Relaxed crystal structures

Ag3Hg2In3Te8 (P-4), relaxed in r2SCANh:
{"group": "P-4", "cell": {"a": 6.533, "c": 12.827}, "sites": [["Ag", "1a", 0, 0, 0], ["Ag", "2g", 0, 0.5, 0.2473], ["Hg", "1b", 0, 0, 0.5], ["Hg", "1d", 0.5, 0.5, 0.5], ["In", "1c", 0.5, 0.5, 0], ["In", "2g", 0, 0.5, 0.7517], ["Te", "4h", 0.2482, 0.2489, 0.1238], ["Te", "4h", 0.248, 0.7499, 0.3715]]}
